Relaxed point defects in SnPbSr2Te4 (R-3m)

Each is one defect in a periodic cell, named by the atoms that it adds and removes. Nearby atoms may have rearranged, and its site needn't be the most stable one. Unless it was free, the lattice is the bulk crystal's, which may come from another functional.

Sr in place of one Te atom (Pb7Sn7Sr15Te27, charge -1, atomic moments summing to 0.4 μB), relaxed in r2SCAN+rVV10:
56
Lattice="-11.5736 4.0092 0 -2.3147 12.0276 0 -2.3147 -1.3364 -15.232" pbc="T T T"
Sn -13.649 2.832 -14.626
Sn -6.905 6.581 -14.259
Sn -9.183 10.651 -13.653
Te -7.037 1.48 -13.445
Te -4.595 5.156 -13.375
Te -9.315 5.275 -13.358
Te -11.762 9.351 -13.445
Te -13.78 13.377 -13.365
Te -13.818 5.416 -13.337
Sr -4.698 8.031 -11.604
Sr -9.231 8.092 -11.468
Sr -6.997 11.986 -11.473
Sr -11.498 11.97 -11.365
Sr -11.576 4.006 -11.35
Sr -6.962 4.02 -11.347
Sr -13.884 7.999 -11.322
Te -4.656 2.619 -9.49
Te -9.259 2.658 -9.466
Te -11.521 6.711 -9.482
Te -6.926 6.732 -9.513
Te -13.937 10.727 -9.539
Te -4.668 10.656 -9.54
Te -9.254 10.682 -9.346
Pb -2.315 1.351 -7.636
Pb -4.635 5.324 -7.636
Pb -9.212 5.374 -7.623
Pb -11.594 9.377 -7.58
Pb -6.954 9.352 -7.6
Pb -13.914 13.339 -7.65
Pb -9.304 13.335 -7.571
Te -11.541 4.036 -5.818
Te -6.947 4.003 -5.752
Te -2.36 3.985 -5.751
Te -9.251 8.04 -5.765
Te -4.618 7.954 -5.781
Te -6.973 12.035 -5.781
Te -11.638 12.042 -5.727
Sr -4.608 10.681 -4.007
Sr -4.671 2.618 -3.76
Sr -9.275 2.721 -3.761
Sr -6.903 6.642 -3.791
Sr -11.526 6.698 -3.842
Sr -2.35 6.663 -3.755
Sr -9.286 10.742 -3.79
Te -2.244 1.396 -2.019
Te -7.014 9.309 -2.03
Te -2.307 9.361 -1.932
Te -4.603 5.256 -1.825
Te -9.233 5.416 -1.84
Te -11.569 9.359 -1.825
Te -9.323 13.377 -1.789
Sr -4.781 10.747 -0.342
Sn -2.391 3.905 -0.197
Sn -6.937 4.025 -0.194
Sn -9.166 8.095 -0.196
Sn -11.583 12.117 -0.208

Sr in place of one Te atom (Pb7Sn7Sr15Te27, charge -3, atomic moments summing to 0.5 μB), loosely relaxed in r2SCAN+rVV10:
56
Lattice="-11.5736 4.0092 0 -2.3147 12.0276 0 -2.3147 -1.3364 -15.232" pbc="T T T"
Sn -9.262 2.621 -15.228
Sn -13.811 10.736 -15.223
Sn -9.241 10.708 -15.201
Sn -16.194 14.688 -15.199
Te -9.445 5.381 -13.507
Te -4.482 5.527 -13.474
Te -6.942 1.223 -13.441
Te -13.933 5.281 -13.423
Te -6.928 9.256 -13.399
Te -11.604 9.395 -13.419
Te -13.942 13.386 -13.377
Sr -6.912 4.197 -11.905
Sr -13.928 7.926 -11.513
Sr -9.349 7.958 -11.451
Sr -11.691 3.994 -11.372
Sr -6.913 11.839 -11.377
Sr -11.645 12.12 -11.368
Sr -4.574 8.098 -11.185
Te -4.996 2.592 -10.017
Te -9.039 3.232 -9.898
Te -7.031 6.613 -9.596
Te -9.384 10.607 -9.566
Te -11.653 6.692 -9.45
Te -13.946 10.347 -9.491
Pb -13.126 13.178 -8.512
Pb -6.984 9.251 -8.192
Pb -2.913 1.93 -7.972
Pb -10.002 13.172 -7.808
Pb -4.376 4.682 -7.666
Sr -4.193 10.809 -7.562
Pb -9.27 5.4 -7.527
Pb -11.627 9.321 -7.4
Te -6.984 3.93 -5.754
Te -6.867 12.029 -5.791
Te -4.641 8.114 -5.716
Te -9.292 7.983 -5.645
Te -11.469 4.1 -5.5
Te -11.494 11.887 -5.383
Te -2.146 4.184 -5.328
Sr -4.589 2.653 -3.883
Sr -6.893 6.655 -3.892
Sr -9.096 10.652 -3.783
Sr -2.413 6.846 -3.694
Sr -4.634 10.726 -3.71
Sr -11.52 14.672 -3.743
Sr -11.504 6.71 -3.632
Te -4.663 5.305 -1.783
Te -6.921 9.282 -1.765
Te -11.564 9.461 -1.754
Te -9.136 13.372 -1.805
Te -2.316 1.384 -1.731
Te -9.19 5.327 -1.746
Te -2.314 9.427 -1.722
Sn -2.295 4.044 -0.02
Sn -4.646 8.047 -0.018
Sn -9.308 8.071 -0.014

Pb in place of one Te atom (Pb8Sn7Sr14Te27, charge -2), relaxed in r2SCAN+rVV10:
56
Lattice="-11.5736 4.0092 0 -2.3147 12.0276 0 -2.3147 -1.3364 -15.232" pbc="T T T"
Sn -6.944 6.956 -15.028
Sn -9.028 10.549 -15.024
Sn -4.853 10.565 -15.032
Te -6.951 1.354 -13.434
Te -13.889 5.345 -13.432
Te -9.287 5.343 -13.435
Te -4.634 5.337 -13.435
Te -11.598 9.355 -13.435
Te -13.887 13.349 -13.426
Pb -6.945 9.356 -13.302
Sr -4.633 0.022 -11.48
Sr -11.584 4.004 -11.497
Sr -6.95 4.021 -11.504
Sr -13.892 8.018 -11.497
Sr -9.282 8.014 -11.485
Sr -4.619 8 -11.475
Sr -11.566 12.024 -11.5
Te -9.254 2.677 -9.516
Te -4.634 2.696 -9.503
Te -11.581 6.677 -9.498
Te -6.946 6.667 -9.493
Te -13.861 10.686 -9.497
Te -9.263 10.699 -9.494
Te -4.618 10.697 -9.494
Pb -2.312 1.342 -7.629
Pb -9.249 5.348 -7.622
Pb -4.637 5.339 -7.621
Pb -11.572 9.361 -7.608
Pb -6.948 9.35 -7.639
Pb -13.889 13.375 -7.632
Pb -9.275 13.354 -7.625
Te -11.6 4.023 -5.763
Te -6.952 4.012 -5.759
Te -4.617 8.035 -5.762
Te -6.962 12.001 -5.764
Te -2.32 3.997 -5.74
Te -9.247 8.021 -5.739
Te -11.595 12.028 -5.741
Sr -4.65 2.617 -3.772
Sr -9.295 2.72 -3.775
Sr -11.552 6.682 -3.765
Sr -6.887 6.693 -3.765
Sr -2.335 6.668 -3.758
Sr -9.268 10.712 -3.753
Sr -4.633 10.696 -3.754
Te -2.291 1.352 -1.856
Te -4.612 5.239 -1.874
Te -9.178 5.413 -1.87
Te -2.306 9.347 -1.859
Te -9.357 13.414 -1.88
Te -11.574 9.355 -1.83
Te -6.951 9.365 -1.845
Sn -6.945 4.014 -0.107
Sn -2.374 4.005 -0.05
Sn -11.557 12.078 -0.056
Sn -9.239 7.974 -0.046

Pb in place of one Te atom (Pb8Sn7Sr14Te27, charge -1, atomic moments summing to 0.5 μB), relaxed in r2SCAN+rVV10:
56
Lattice="-11.5736 4.0092 0 -2.3147 12.0276 0 -2.3147 -1.3364 -15.232" pbc="T T T"
Sn -6.887 6.853 -15.058
Sn -4.773 10.579 -15.096
Sn -9.093 10.643 -15.029
Te -6.959 1.347 -13.448
Te -13.895 5.323 -13.436
Te -9.268 5.349 -13.448
Te -4.646 5.335 -13.45
Pb -6.948 9.345 -13.386
Te -11.58 9.365 -13.446
Te -13.904 13.357 -13.434
Sr -4.649 0.039 -11.46
Sr -11.578 4.01 -11.491
Sr -6.957 4.022 -11.49
Sr -13.894 8.009 -11.5
Sr -4.608 7.978 -11.457
Sr -11.572 12.027 -11.485
Sr -9.291 8.008 -11.449
Te -9.257 2.677 -9.516
Te -4.639 2.698 -9.509
Te -11.595 6.679 -9.502
Te -6.946 6.672 -9.501
Te -13.867 10.677 -9.506
Te -9.263 10.701 -9.494
Te -4.633 10.688 -9.524
Pb -2.325 1.338 -7.625
Pb -9.255 5.349 -7.619
Pb -4.638 5.348 -7.614
Pb -6.95 9.349 -7.632
Pb -11.569 9.357 -7.606
Pb -13.89 13.37 -7.632
Pb -9.278 13.363 -7.618
Te -11.597 4.015 -5.755
Te -4.621 8.032 -5.757
Te -6.965 12.01 -5.758
Te -6.953 4.014 -5.749
Te -2.322 3.996 -5.745
Te -9.256 8.02 -5.738
Te -11.594 12.036 -5.739
Sr -4.643 2.64 -3.771
Sr -9.28 2.708 -3.772
Sr -11.56 6.68 -3.77
Sr -6.903 6.701 -3.768
Sr -2.329 6.671 -3.773
Sr -9.265 10.702 -3.76
Sr -4.64 10.697 -3.763
Te -9.19 5.402 -1.853
Te -2.305 1.352 -1.845
Te -4.612 5.291 -1.835
Te -2.312 9.334 -1.838
Te -11.577 9.359 -1.823
Te -6.946 9.375 -1.822
Te -9.315 13.395 -1.837
Sn -6.951 4.025 -0.085
Sn -2.342 3.987 -0.056
Sn -9.236 7.98 -0.054
Sn -11.557 12.064 -0.047

Sn in place of one Te atom (Pb7Sn8Sr14Te27, charge -1, atomic moments summing to 0.6 μB), relaxed in r2SCAN+rVV10:
56
Lattice="-11.5736 4.0092 0 -2.3147 12.0276 0 -2.3147 -1.3364 -15.232" pbc="T T T"
Sn -4.79 10.572 -15.093
Sn -6.893 6.883 -15.047
Sn -9.071 10.622 -15.023
Te -6.955 1.334 -13.446
Te -13.897 5.319 -13.434
Te -4.653 5.345 -13.449
Te -9.263 5.354 -13.446
Sn -6.942 9.349 -13.436
Te -11.573 9.364 -13.444
Te -13.908 13.359 -13.433
Sr -4.647 0.015 -11.464
Sr -11.576 4.012 -11.49
Sr -6.955 4.016 -11.488
Sr -13.894 8.011 -11.5
Sr -9.267 8.022 -11.457
Sr -4.627 7.993 -11.461
Sr -11.576 12.027 -11.484
Te -9.257 2.678 -9.515
Te -4.636 2.689 -9.515
Te -11.586 6.685 -9.508
Te -6.946 6.667 -9.497
Te -13.873 10.681 -9.51
Te -9.266 10.702 -9.491
Te -4.628 10.691 -9.516
Pb -2.321 1.342 -7.628
Pb -9.256 5.35 -7.619
Pb -4.637 5.343 -7.619
Pb -6.951 9.349 -7.629
Pb -11.574 9.356 -7.608
Pb -13.89 13.366 -7.631
Pb -9.275 13.365 -7.618
Te -11.597 4.015 -5.754
Te -4.621 8.028 -5.757
Te -6.963 12.01 -5.757
Te -6.954 4.014 -5.749
Te -2.323 3.995 -5.742
Te -9.258 8.022 -5.737
Te -11.595 12.036 -5.737
Sr -4.646 2.639 -3.77
Sr -9.283 2.708 -3.77
Sr -11.56 6.68 -3.767
Sr -6.904 6.699 -3.769
Sr -2.329 6.67 -3.771
Sr -9.265 10.705 -3.759
Sr -4.641 10.695 -3.765
Te -9.189 5.401 -1.851
Te -2.306 1.35 -1.841
Te -4.614 5.291 -1.834
Te -2.318 9.334 -1.83
Te -11.578 9.358 -1.818
Te -6.946 9.372 -1.824
Te -9.32 13.399 -1.837
Sn -6.951 4.023 -0.09
Sn -2.348 3.99 -0.052
Sn -9.235 7.977 -0.051
Sn -11.552 12.066 -0.043

Te in place of one Sr atom (Pb16Sn16Sr31Te65, charge +2), relaxed in r2SCAN+rVV10:
128
Lattice="-18.5177 0 0 -9.2588 -16.0368 0 -9.2588 5.3456 15.232" pbc="T T T"
Sn -18.521 -15.958 0.029
Sn -23.067 -8.061 0.043
Sn -13.975 -8.061 0.043
Sn -0.001 -0.001 0
Sn -9.261 -8.061 0.054
Sn -11.613 -3.991 0.056
Sn -6.909 -3.989 0.055
Te -23.148 -13.361 1.799
Te -18.521 -13.429 1.772
Te -13.894 -13.362 1.8
Te -9.261 -13.361 1.795
Te -20.875 -9.319 1.766
Te -16.165 -9.319 1.767
Te -11.577 -9.34 1.783
Te -6.945 -9.339 1.78
Te -18.519 -5.34 1.796
Te -13.878 -5.35 1.78
Te -9.26 -5.345 1.799
Te -4.644 -5.349 1.782
Te -16.203 -1.337 1.796
Te -11.568 -1.347 1.782
Te -6.956 -1.348 1.776
Te -2.32 -1.337 1.795
Sr -25.469 -14.702 3.776
Sr -11.571 -14.702 3.775
Sr -23.173 -10.693 3.78
Sr -18.52 -10.696 3.776
Sr -13.864 -10.693 3.779
Sr -9.26 -10.695 3.777
Sr -11.569 -6.68 3.781
Sr -6.949 -6.681 3.781
Sr -20.844 -6.649 3.783
Sr -16.195 -6.649 3.784
Sr -18.52 -2.666 3.777
Sr -13.892 -2.672 3.779
Sr -9.261 -2.678 3.779
Sr -4.628 -2.671 3.779
Sr -11.594 1.31 3.78
Sr -6.929 1.309 3.781
Te -30.085 -12.041 5.746
Te -25.47 -12.041 5.745
Te -20.854 -12.042 5.742
Te -16.183 -12.043 5.741
Te -27.776 -8.027 5.729
Te -23.146 -8.019 5.726
Te -18.518 -7.99 5.734
Te -13.891 -8.018 5.724
Te -25.46 -4.008 5.725
Te -20.829 -3.99 5.75
Te -16.208 -3.989 5.748
Te -11.577 -4.007 5.725
Te -23.131 -0.001 5.749
Te -18.52 0.001 5.74
Te -9.26 -0.001 5.728
Te -13.908 -0.002 5.75
Pb -23.124 -13.352 7.587
Pb -13.915 -13.354 7.587
Pb -25.473 -9.346 7.613
Pb -20.857 -9.344 7.644
Pb -16.18 -9.344 7.643
Pb -11.565 -9.347 7.613
Pb -18.518 -5.364 7.595
Pb -23.162 -5.339 7.613
Pb -13.877 -5.339 7.614
Pb -9.26 -5.346 7.61
Pb -25.466 -1.353 7.615
Pb -11.572 -1.352 7.616
Pb -20.826 -1.327 7.632
Pb -16.213 -1.326 7.634
Pb -9.26 2.649 7.643
Pb -18.52 2.664 7.631
Te -27.778 -10.687 9.505
Te -23.147 -10.694 9.491
Te -18.518 -10.69 9.485
Te -13.894 -10.695 9.491
Te -25.462 -6.683 9.487
Te -20.828 -6.682 9.49
Te -16.21 -6.681 9.491
Te -11.577 -6.682 9.486
Te -23.147 -2.674 9.511
Te -13.889 -2.671 9.51
Te -9.261 -2.671 9.487
Te -11.581 1.34 9.491
Te -6.941 1.34 9.491
Te -18.522 -2.511 9.642
Te -20.685 1.256 9.641
Te -16.356 1.256 9.641
Sr -32.408 -8.018 11.44
Sr -27.778 -8.006 11.441
Sr -23.147 -8.019 11.442
Sr -18.519 -8.025 11.45
Sr -30.084 -4.014 11.441
Sr -25.472 -4.013 11.441
Sr -20.831 -4.022 11.446
Sr -16.206 -4.02 11.445
Sr -27.778 0.002 11.441
Sr -23.148 0.009 11.444
Sr -13.891 0.009 11.443
Sr -20.842 4.014 11.443
Sr -16.197 4.013 11.443
Sr -11.57 4.013 11.45
Sr -25.468 4.012 11.45
Te -18.519 -0.004 11.628
Te -20.681 -1.255 13.316
Te -16.358 -1.255 13.315
Te -18.52 2.509 13.32
Te -34.719 -9.355 13.431
Te -20.833 -9.354 13.431
Te -30.093 -9.345 13.428
Te -25.465 -9.347 13.429
Te -32.396 -5.352 13.43
Te -23.158 -5.352 13.43
Te -18.518 -5.356 13.432
Te -27.778 -5.346 13.433
Te -30.088 -1.339 13.424
Te -25.466 -1.339 13.424
Te -27.778 2.671 13.43
Te -23.151 2.677 13.43
Te -13.884 2.678 13.428
Sn -32.437 -10.69 15.226
Sn -23.118 -10.691 15.226
Sn -30.139 -6.706 15.162
Sn -25.417 -6.705 15.16
Sn -20.819 -6.709 15.226
Sn -16.22 -6.709 15.226
Sn -27.779 -2.621 15.16
Sn -25.48 1.364 15.225
Sn -11.559 1.364 15.224
